Relaxed structures: Fm-3m Al(111) on R-3m RbLaS2(0001)

14 cells of Al(111) on 6 of RbLaS2(0001), with [2-31] along [1-100]; the film is strained by +0.0% and +0.0% in the plane and +0.2% along its normal. The learned potential PET-MAD placed the film on the substrate, for up to three pairs of terminations. DFT then relaxed up to 6 Å on each side of the interface, with the rest of the substrate held and the rest of the film rigid, and the same atoms of each slab alone.

The interface (Al84La18Rb18S36), relaxed in r2SCAN+rVV10:
156
Lattice="-6.4429 -3.7198 0 6.4429 -11.1595 0 0 0 50.4" pbc="T T F"
Rb 2.11 -11.18 6.581
Rb -0.037 -7.46 6.581
Rb -2.185 -3.741 6.581
S 4.257 -12.418 8.534
S 2.11 -8.699 8.534
S -0.038 -4.979 8.534
S 0.02 -12.386 8.595
S -2.128 -8.666 8.595
S -4.275 -4.946 8.595
La 4.307 -9.912 10.04
La 2.159 -6.192 10.04
La 0.011 -2.472 10.04
La 2.123 -13.649 10.124
La -0.025 -9.93 10.124
La -2.172 -6.21 10.124
S 6.415 -11.174 11.608
S 2.17 -11.144 11.615
S 4.267 -7.454 11.608
S 0.022 -7.424 11.615
S -2.126 -3.704 11.615
S 2.119 -3.734 11.608
Rb 0 -12.399 13.849
Rb -2.148 -8.68 13.849
Rb 2.148 -8.68 13.849
Rb -4.295 -4.96 13.849
Rb 0 -4.96 13.849
Rb -2.148 -1.24 13.849
S 0 -9.919 16.125
S 4.295 -9.919 16.125
S -2.148 -6.2 16.125
S 2.148 -6.2 16.125
S -4.295 -2.48 16.125
S 0 -2.48 16.125
La 2.148 -11.159 17.652
La 0 -7.44 17.652
La 4.295 -7.44 17.652
La -2.148 -3.72 17.652
La 2.148 -3.72 17.652
La 0 0 17.652
S 0 -12.399 19.179
S -2.148 -8.68 19.179
S 2.148 -8.68 19.179
S -4.295 -4.96 19.179
S 0 -4.96 19.179
S -2.148 -1.24 19.179
Rb 0 -9.919 21.455
Rb 4.295 -9.919 21.455
Rb -2.148 -6.2 21.455
Rb 2.148 -6.2 21.455
Rb -4.295 -2.48 21.455
Rb 0 -2.48 21.455
S 2.12 -11.174 23.696
S -2.12 -11.144 23.722
S -0.027 -7.457 23.697
S -4.266 -7.425 23.719
S -6.414 -3.702 23.718
S -2.173 -3.735 23.693
La 2.16 -8.672 25.199
La 0.014 -4.953 25.193
La -2.134 -1.232 25.192
La -0.018 -12.411 25.299
La -2.167 -8.692 25.299
La -4.312 -4.97 25.295
S 4.262 -9.941 26.705
S 2.111 -6.22 26.708
S -0.033 -2.499 26.7
S 0.037 -9.899 26.777
S -2.111 -6.177 26.773
S -4.254 -2.459 26.774
Rb 2.19 -11.14 28.773
Rb 0.024 -7.42 28.772
Rb -2.092 -3.693 28.769
Al 2.849 -12.516 32.344
Al 0.087 -11.981 32.317
Al 4.688 -10.384 32.307
Al -0.834 -9.324 32.321
Al 3.771 -7.727 32.304
Al -1.758 -6.664 32.327
Al -4.516 -6.135 32.303
Al 2.852 -5.071 32.301
Al 0.086 -4.54 32.316
Al -5.436 -3.478 32.303
Al -0.833 -1.881 32.318
Al 1.925 -9.845 32.352
Al 1.014 -7.191 32.366
Al -2.683 -4.013 32.378
Al -0.239 -13.558 34.61
Al 4.366 -11.961 34.615
Al 1.6 -11.432 34.621
Al -1.158 -10.902 34.612
Al 3.448 -9.303 34.615
Al 0.679 -8.775 34.626
Al -2.081 -8.244 34.612
Al 2.53 -6.646 34.618
Al -0.241 -6.112 34.62
Al -3.005 -5.593 34.623
Al 1.603 -3.993 34.609
Al -1.154 -3.457 34.622
Al -3.928 -2.928 34.625
Al 0.683 -1.335 34.609
Al 1.279 -13.023 36.901
Al 5.881 -11.429 36.901
Al 3.12 -10.898 36.901
Al 0.359 -10.366 36.901
Al -2.403 -9.835 36.901
Al 4.961 -8.772 36.901
Al 2.199 -8.241 36.901
Al -0.562 -7.709 36.901
Al -3.323 -7.178 36.901
Al 1.279 -5.584 36.901
Al -1.482 -5.052 36.901
Al -4.244 -4.521 36.901
Al 0.358 -2.927 36.901
Al -2.403 -2.395 36.901
Al 2.813 -12.492 39.202
Al 0.052 -11.961 39.202
Al 4.654 -10.366 39.202
Al 1.893 -9.835 39.202
Al -0.869 -9.304 39.202
Al 3.733 -7.709 39.202
Al 0.972 -7.178 39.202
Al -1.789 -6.647 39.202
Al -4.55 -6.115 39.202
Al 2.813 -5.052 39.202
Al 0.052 -4.521 39.202
Al -2.71 -3.99 39.202
Al -5.471 -3.458 39.202
Al -0.869 -1.864 39.202
Al -0.253 -13.56 41.499
Al 4.349 -11.965 41.499
Al 1.588 -11.434 41.499
Al -1.173 -10.903 41.499
Al 3.429 -9.308 41.499
Al 0.668 -8.777 41.499
Al -2.094 -8.246 41.499
Al 2.508 -6.651 41.499
Al -0.253 -6.12 41.499
Al -3.014 -5.589 41.499
Al 1.588 -3.994 41.499
Al -1.173 -3.463 41.499
Al -3.934 -2.932 41.499
Al 0.668 -1.337 41.499
Al 1.288 -13.029 43.819
Al 5.89 -11.435 43.819
Al 3.129 -10.904 43.819
Al 0.367 -10.372 43.819
Al -2.394 -9.841 43.819
Al 4.969 -8.778 43.819
Al 2.208 -8.247 43.819
Al -0.553 -7.715 43.819
Al -3.314 -7.184 43.819
Al 1.288 -5.589 43.819
Al -1.473 -5.058 43.819
Al -4.235 -4.527 43.819
Al 0.367 -2.932 43.819
Al -2.394 -2.401 43.819

The strained slab of Fm-3m Al(111) alone (Al84), relaxed in r2SCAN+rVV10:
84
Lattice="-6.4429 -3.7198 0 6.4429 -11.1595 0 0 0 25.6" pbc="T T F"
Al 2.852 -12.516 7.069
Al 0.091 -11.984 7.069
Al 4.693 -10.39 7.069
Al 1.932 -9.859 7.069
Al -0.829 -9.327 7.069
Al 3.773 -7.733 7.069
Al 1.012 -7.202 7.069
Al -1.75 -6.67 7.069
Al -4.511 -6.139 7.069
Al 2.852 -5.076 7.069
Al 0.091 -4.544 7.069
Al -2.67 -4.013 7.069
Al -5.431 -3.482 7.069
Al -0.829 -1.887 7.069
Al -0.228 -13.561 9.364
Al 4.374 -11.966 9.364
Al 1.613 -11.435 9.364
Al -1.148 -10.904 9.364
Al 3.454 -9.309 9.364
Al 0.693 -8.778 9.364
Al -2.068 -8.247 9.364
Al 2.534 -6.652 9.364
Al -0.228 -6.121 9.364
Al -2.989 -5.59 9.364
Al 1.613 -3.995 9.364
Al -1.148 -3.464 9.364
Al -3.909 -2.933 9.364
Al 0.693 -1.338 9.364
Al 1.3 -13.028 11.649
Al 5.902 -11.434 11.649
Al 3.14 -10.903 11.649
Al 0.379 -10.371 11.649
Al -2.382 -9.84 11.649
Al 4.981 -8.777 11.649
Al 2.22 -8.246 11.649
Al -0.541 -7.714 11.649
Al -3.302 -7.183 11.649
Al 1.3 -5.589 11.649
Al -1.462 -5.057 11.649
Al -4.223 -4.526 11.649
Al 0.379 -2.932 11.649
Al -2.382 -2.4 11.649
Al 2.834 -12.497 13.949
Al 0.072 -11.965 13.949
Al 4.674 -10.371 13.949
Al 1.913 -9.84 13.949
Al -0.848 -9.308 13.949
Al 3.754 -7.714 13.949
Al 0.993 -7.183 13.949
Al -1.768 -6.651 13.949
Al -4.53 -6.12 13.949
Al 2.834 -5.057 13.949
Al 0.072 -4.526 13.949
Al -2.689 -3.994 13.949
Al -5.45 -3.463 13.949
Al -0.848 -1.869 13.949
Al -0.232 -13.565 16.246
Al 4.37 -11.97 16.246
Al 1.609 -11.439 16.246
Al -1.153 -10.907 16.246
Al 3.45 -9.313 16.246
Al 0.688 -8.782 16.246
Al -2.073 -8.251 16.246
Al 2.529 -6.656 16.246
Al -0.232 -6.125 16.246
Al -2.993 -5.593 16.246
Al 1.609 -3.999 16.246
Al -1.153 -3.468 16.246
Al -3.914 -2.937 16.246
Al 0.688 -1.342 16.246
Al 1.308 -13.034 18.566
Al 5.91 -11.44 18.566
Al 3.149 -10.908 18.566
Al 0.388 -10.377 18.566
Al -2.373 -9.846 18.566
Al 4.99 -8.783 18.566
Al 2.229 -8.251 18.566
Al -0.532 -7.72 18.566
Al -3.294 -7.189 18.566
Al 1.308 -5.594 18.566
Al -1.453 -5.063 18.566
Al -4.214 -4.532 18.566
Al 0.388 -2.937 18.566
Al -2.373 -2.406 18.566
